Relaxed surfaces of Y2SiGaI2 (P3m1)

Miller indices refer to the conventional cell with roughly a = 4.2 Å, c = 11.6 Å. A slab's termination, or an adsorbate's site, needn't be the most stable one. Unless it was free, the lattice is the bulk crystal's, which may come from another functional.

A (0001) slab (1 Ga, 2 I, 1 Si and 2 Y atoms), relaxed in r2SCAN with the first 2 atoms held:
6
Lattice="4.1191 0 0 -2.0595 3.5672 0 0 0 23.3206" pbc="T T F"
Si 0 2.378 11.463
Ga 2.06 1.189 11.874
I 2.06 1.189 7.65
Y 0 0 9.679
Y 0 0 13.636
I 0 2.378 15.671
